Relaxed structures: Pm-3m TbMg(110) on F-43m BeSe(110)

2 cells of TbMg(110) on 2 of BeSe(110), with [1-1-1] along [1-1-2]; the film is strained by −3.8% and −3.8% in the plane and +1.6% along its normal. The learned potential PET-MAD placed the film on the substrate, for up to three pairs of terminations. DFT then relaxed up to 6 Å on each side of the interface, with the rest of the substrate held and the rest of the film rigid, and the same atoms of each slab alone.

The interface (20 Be, 10 Mg, 20 Se and 10 Tb atoms), relaxed in r2SCAN+rVV10:
60
Lattice="3.6455 5.1555 0 -3.6455 5.1555 0 0 0 43.2" pbc="T T F"
Se 0.002 1.208 6.867
Se 0.002 6.363 6.867
Be -1.821 7.365 7.415
Be 1.825 7.365 7.415
Be 0.003 0.011 8.745
Be 0.003 5.167 8.745
Se -1.821 3.871 8.807
Se 1.824 3.871 8.807
Se 0.001 1.28 10.615
Se 0.001 6.436 10.615
Be -1.821 7.729 10.636
Be 1.824 7.729 10.636
Be 0 0 12.436
Se -1.823 3.867 12.436
Se 1.823 3.867 12.436
Be 0 5.155 12.436
Se 0 1.289 14.259
Be -1.823 2.578 14.259
Be 1.823 2.578 14.259
Se 0 6.444 14.259
Be 0 0 16.081
Se -1.823 3.867 16.081
Se 1.823 3.867 16.081
Be 0 5.155 16.081
Se 0 1.289 17.904
Be -1.823 2.578 17.904
Be 1.823 2.578 17.904
Se 0 6.444 17.904
Se -1.823 3.868 19.709
Se 1.823 3.868 19.709
Be 0 5.152 19.729
Be 0 10.307 19.729
Be -1.822 7.706 21.489
Be 1.823 7.706 21.489
Se 0 1.286 21.566
Se 0 6.441 21.566
Se -1.822 3.849 23.299
Se 1.823 3.849 23.299
Be 0.001 0.116 23.479
Be 0.001 5.272 23.479
Tb 0.001 2.766 25.383
Tb 0.001 7.922 25.383
Mg -1.821 5.402 25.628
Mg 1.822 5.402 25.628
Mg -1.825 2.767 28.071
Mg 1.825 2.767 28.071
Tb 0 0.197 28.264
Tb 0 5.349 28.264
Tb 0.001 2.791 30.875
Mg -1.822 5.369 30.875
Mg 1.823 5.369 30.875
Tb 0.001 7.946 30.875
Mg -1.824 2.79 33.544
Mg 1.822 2.79 33.544
Tb -0.007 0.211 33.639
Tb -0.007 5.366 33.639
Tb 0.003 2.781 36.201
Tb 0.003 7.936 36.201
Mg -1.822 5.359 36.357
Mg 1.823 5.359 36.357

The strained slab of Pm-3m TbMg(110) alone (10 Mg and 10 Tb atoms), relaxed in r2SCAN+rVV10:
20
Lattice="3.6455 5.1555 0 -3.6455 5.1555 0 0 0 24" pbc="T T F"
Mg -1.823 5.286 6.473
Mg 1.825 5.284 6.473
Tb 0 2.709 6.753
Tb 0.002 7.861 6.753
Tb 0 0.133 9.235
Tb 0 5.288 9.235
Mg -1.822 2.71 9.378
Mg 1.824 2.71 9.377
Tb 0.001 2.712 12.012
Mg -1.821 5.29 12.012
Mg 1.824 5.29 12.012
Tb 0.001 7.867 12.012
Mg -1.823 2.711 14.68
Mg 1.822 2.711 14.68
Tb -0.007 0.132 14.776
Tb -0.007 5.287 14.776
Tb 0.003 2.702 17.338
Tb 0.003 7.857 17.338
Mg -1.822 5.28 17.494
Mg 1.824 5.28 17.494
